Relaxed structures from a DFT study of atomic N adsorbed on amorphous InGaZnO4 with 6.9 OH per nm²

They can include metastable forms and reference structures, such as a clean host or a free molecule. Learned potentials proposed many of the starting structures, and made any amorphous part.

A slab (Ga12H14In12NO55Zn12, net moment 1 μB), relaxed in r2SCAN+rVV10 with the first 49 atoms held:
106
Lattice="10.829 0 0 0.3179 10.7511 0 0 0 29" pbc="T T F"
H 6.159 1.301 5.038
H 9.985 6.903 5
O 6.706 1.677 5.732
H 1.831 8.44 5.737
O 10.09 6.826 5.95
H 6.772 5.285 6.134
O 8.868 9.608 6.05
O 2.513 8.651 6.381
H 3.297 10.146 6.561
Zn 3.717 7.121 6.902
Zn 6.086 3.032 7.03
O 6.423 4.947 6.963
O 2.601 5.678 7.016
In 7.698 0.346 7.124
Zn 0.766 6.134 7.088
Ga 9.493 8.29 7.071
O 3.888 10.652 7.162
O 5.386 7.717 7.442
O 4.489 2.702 8.114
O 0.259 7.92 8.051
O 1.716 3.176 8.243
Zn 1.709 9.127 8.236
Ga 4.83 9.322 8.173
O 7.258 2.042 8.269
In 2.622 1.39 8.402
H 9.552 5.044 8.396
O 10.501 5.272 8.447
O 8.415 7.617 8.45
O 6.345 10.305 8.376
In 3.377 4.463 8.578
In 6.727 6.307 8.645
O 9.246 10.389 8.787
O 0.994 0.127 8.881
O 3.435 8.629 9.243
In 5.629 1.426 9.6
O 8.09 4.944 9.619
O 4.987 5.459 9.582
Ga 10.218 0.599 9.681
O 9.913 2.411 9.734
Zn 8.079 2.971 9.749
In 10.23 7.105 9.838
In 7.68 9.351 9.783
In 0.573 3.853 9.89
O 3.678 0.929 10.12
O 2.184 5.177 10.183
Zn 4.381 7.154 10.381
O 6.287 7.765 10.385
O 6.467 2.804 10.964
Zn 2.419 8.977 10.968
O 0.557 8.509 10.89
O 6.58 0.073 10.975
O 1.541 2.363 11.125
O 10.407 5.54 11.207
Zn 5.673 4.57 11.29
Ga 8.686 4.985 11.429
O 9.963 0.341 11.524
O 8.759 8.316 11.467
Ga 2.894 1.189 11.87
O 3.299 7.318 11.898
Ga 7.102 7.534 12.062
Ga 10.275 9.337 12.102
O 8.92 3.313 12.188
O 7.192 5.712 12.219
In 2.306 5.429 12.276
O 3.063 10.102 12.32
In 10.754 2.175 12.452
In 6.516 1.251 12.606
O 4.264 4.617 12.655
O 4.438 1.675 12.889
O 6.014 8.435 13.204
Zn 4.102 8.601 13.156
O 1.617 1.303 13.454
O 0.974 4.034 13.541
Ga 4.752 3.27 13.774
O 1.307 6.565 13.804
O 10.752 9.618 13.861
O 6.612 2.934 14
Ga 8.403 3.385 13.986
O 7.393 0.011 14.069
Zn 1.868 10.259 14.194
H 1.827 7.262 14.256
O 9.716 2.128 14.432
O 9.09 4.992 14.538
Ga 6.959 9.18 14.608
Zn 9.185 0.336 14.72
O 8.324 7.938 14.745
O 2.908 8.666 14.722
Ga 0.216 5.297 14.757
In 1.539 2.517 15.101
O 3.638 3.178 15.28
Zn 10.208 8.498 15.374
Ga 8.112 6.261 15.487
H 3.424 8.783 15.53
H 3.758 3.899 15.908
O 6.452 5.74 15.916
O 1.43 0.628 16.014
N 10.517 6.728 16.021
O 5.748 9.149 15.964
H 5.93 6.517 16.149
O 0.9 4.16 16.221
O 9.932 10.168 16.396
H 0.642 0.404 16.529
H 5.734 9.949 16.496
O 9.475 6.392 16.836
H 0.331 4.132 16.997
H 9.286 10.123 17.105

A slab (Ga12H14In12NO55Zn12, net moment 1 μB), relaxed in r2SCAN+rVV10 with the first 49 atoms held:
106
Lattice="10.829 0 0 0.3179 10.7511 0 0 0 29" pbc="T T F"
H 6.159 1.301 5.038
H 9.985 6.903 5
O 6.706 1.677 5.732
H 1.831 8.44 5.737
O 10.09 6.826 5.95
H 6.772 5.285 6.134
O 8.868 9.608 6.05
O 2.513 8.651 6.381
H 3.297 10.146 6.561
Zn 3.717 7.121 6.902
Zn 6.086 3.032 7.03
O 6.423 4.947 6.963
O 2.601 5.678 7.016
In 7.698 0.346 7.124
Zn 0.766 6.134 7.088
Ga 9.493 8.29 7.071
O 3.888 10.652 7.162
O 5.386 7.717 7.442
O 4.489 2.702 8.114
O 0.259 7.92 8.051
O 1.716 3.176 8.243
Zn 1.709 9.127 8.236
Ga 4.83 9.322 8.173
O 7.258 2.042 8.269
In 2.622 1.39 8.402
H 9.552 5.044 8.396
O 10.501 5.272 8.447
O 8.415 7.617 8.45
O 6.345 10.305 8.376
In 3.377 4.463 8.578
In 6.727 6.307 8.645
O 9.246 10.389 8.787
O 0.994 0.127 8.881
O 3.435 8.629 9.243
In 5.629 1.426 9.6
O 8.09 4.944 9.619
O 4.987 5.459 9.582
Ga 10.218 0.599 9.681
O 9.913 2.411 9.734
Zn 8.079 2.971 9.749
In 10.23 7.105 9.838
In 7.68 9.351 9.783
In 0.573 3.853 9.89
O 3.678 0.929 10.12
O 2.184 5.177 10.183
Zn 4.381 7.154 10.381
O 6.287 7.765 10.385
O 6.467 2.804 10.964
Zn 2.419 8.977 10.968
O 0.561 8.492 10.903
O 6.595 0.083 10.979
O 1.535 2.339 11.078
O 10.384 5.515 11.202
Zn 5.632 4.552 11.323
O 9.961 0.334 11.523
Ga 8.668 4.943 11.456
O 8.771 8.308 11.478
Ga 2.888 1.173 11.847
O 3.334 7.346 11.908
Ga 7.111 7.518 12.059
Ga 10.289 9.331 12.12
O 7.173 5.693 12.214
In 2.277 5.479 12.271
O 3.052 10.099 12.32
In 10.791 2.138 12.413
O 8.939 3.305 12.354
In 6.577 1.289 12.601
O 4.168 4.581 12.621
O 4.42 1.627 12.826
Zn 4.176 8.647 13.138
O 6.092 8.438 13.246
O 1.655 1.363 13.443
O 1.02 4.154 13.574
Ga 4.454 3.2 13.769
O 1.458 6.713 13.855
O 10.834 9.657 13.854
O 7.522 0.039 14.044
N 6.326 2.899 14.051
Ga 8.84 3.536 14.199
Zn 1.964 10.316 14.201
H 2.03 7.382 14.296
O 9.987 2.138 14.559
O 9.367 5.212 14.572
Ga 7.024 9.24 14.646
O 3.031 8.74 14.744
Zn 9.269 0.351 14.753
Ga 0.417 5.518 14.842
O 7.131 3.487 14.924
O 8.394 8.07 14.967
In 1.358 2.546 15.133
O 3.447 3.137 15.329
Zn 10.387 8.562 15.396
H 3.6 8.897 15.512
Ga 8.73 6.471 15.814
H 3.503 3.929 15.874
O 5.727 9.46 15.901
O 1.467 0.646 16.014
O 10.569 6.831 16.105
O 1.013 4.329 16.248
H 5.683 10.359 16.239
O 10.101 10.235 16.436
H 0.696 0.354 16.525
H 0.58 4.471 17.096
O 7.651 5.842 17.083
H 9.451 10.159 17.139
H 6.966 6.477 17.309

A slab (Ga12H14In12NO55Zn12, net moment 3 μB), relaxed in r2SCAN+rVV10 with the first 49 atoms held:
106
Lattice="10.829 0 0 0.3179 10.7511 0 0 0 29" pbc="T T F"
H 6.159 1.301 5.038
H 9.985 6.903 5
O 6.706 1.677 5.732
H 1.831 8.44 5.737
O 10.09 6.826 5.95
H 6.772 5.285 6.134
O 8.868 9.608 6.05
O 2.513 8.651 6.381
H 3.297 10.146 6.561
Zn 3.717 7.121 6.902
Zn 6.086 3.032 7.03
O 6.423 4.947 6.963
O 2.601 5.678 7.016
In 7.698 0.346 7.124
Zn 0.766 6.134 7.088
Ga 9.493 8.29 7.071
O 3.888 10.652 7.162
O 5.386 7.717 7.442
O 4.489 2.702 8.114
O 0.259 7.92 8.051
O 1.716 3.176 8.243
Zn 1.709 9.127 8.236
Ga 4.83 9.322 8.173
O 7.258 2.042 8.269
In 2.622 1.39 8.402
H 9.552 5.044 8.396
O 10.501 5.272 8.447
O 8.415 7.617 8.45
O 6.345 10.305 8.376
In 3.377 4.463 8.578
In 6.727 6.307 8.645
O 9.246 10.389 8.787
O 0.994 0.127 8.881
O 3.435 8.629 9.243
In 5.629 1.426 9.6
O 8.09 4.944 9.619
O 4.987 5.459 9.582
Ga 10.218 0.599 9.681
O 9.913 2.411 9.734
Zn 8.079 2.971 9.749
In 10.23 7.105 9.838
In 7.68 9.351 9.783
In 0.573 3.853 9.89
O 3.678 0.929 10.12
O 2.184 5.177 10.183
Zn 4.381 7.154 10.381
O 6.287 7.765 10.385
O 6.467 2.804 10.964
Zn 2.419 8.977 10.968
O 0.568 8.493 10.909
O 6.557 0.059 10.998
O 1.574 2.377 11.14
Zn 5.369 4.349 11.148
O 10.425 5.53 11.217
Ga 8.698 4.978 11.436
O 9.985 0.348 11.538
O 8.762 8.383 11.467
Ga 2.917 1.185 11.883
O 3.284 7.296 11.911
Ga 7.103 7.679 12.037
Ga 10.295 9.346 12.101
O 8.932 3.327 12.252
In 2.248 5.441 12.268
O 3.082 10.09 12.335
In 10.781 2.164 12.438
In 6.509 1.235 12.632
O 7.504 5.933 12.55
O 4.236 4.611 12.66
O 4.45 1.722 12.917
Zn 4.066 8.572 13.18
O 5.986 8.429 13.259
O 1.619 1.27 13.464
O 0.977 4.011 13.537
Ga 4.798 3.32 13.831
O 1.133 6.586 13.81
O 10.733 9.534 13.889
O 6.656 2.918 14.027
Ga 8.469 3.276 14.062
O 7.739 10.741 14.094
Zn 1.849 10.225 14.197
H 1.676 7.241 14.304
O 9.796 2.065 14.484
Ga 7.68 6.115 14.472
O 9.097 4.928 14.707
Ga 0.175 5.24 14.726
O 2.847 8.604 14.738
Ga 6.921 9.211 14.66
Zn 9.229 0.276 14.751
O 8.209 7.843 14.782
In 1.559 2.493 15.102
O 6.138 5.545 15.231
O 3.644 3.189 15.312
Zn 10.033 8.368 15.307
H 5.685 6.291 15.642
H 3.336 8.727 15.562
H 3.732 3.927 15.927
O 1.45 0.606 16.028
O 5.732 9.24 16.023
O 0.892 4.186 16.183
N 10.7 6.764 16.242
O 9.853 10.005 16.403
H 5.623 10.11 16.416
H 0.701 0.386 16.596
H 0.41 4.221 17.016
H 9.189 9.997 17.097
O 10.254 6.427 17.335
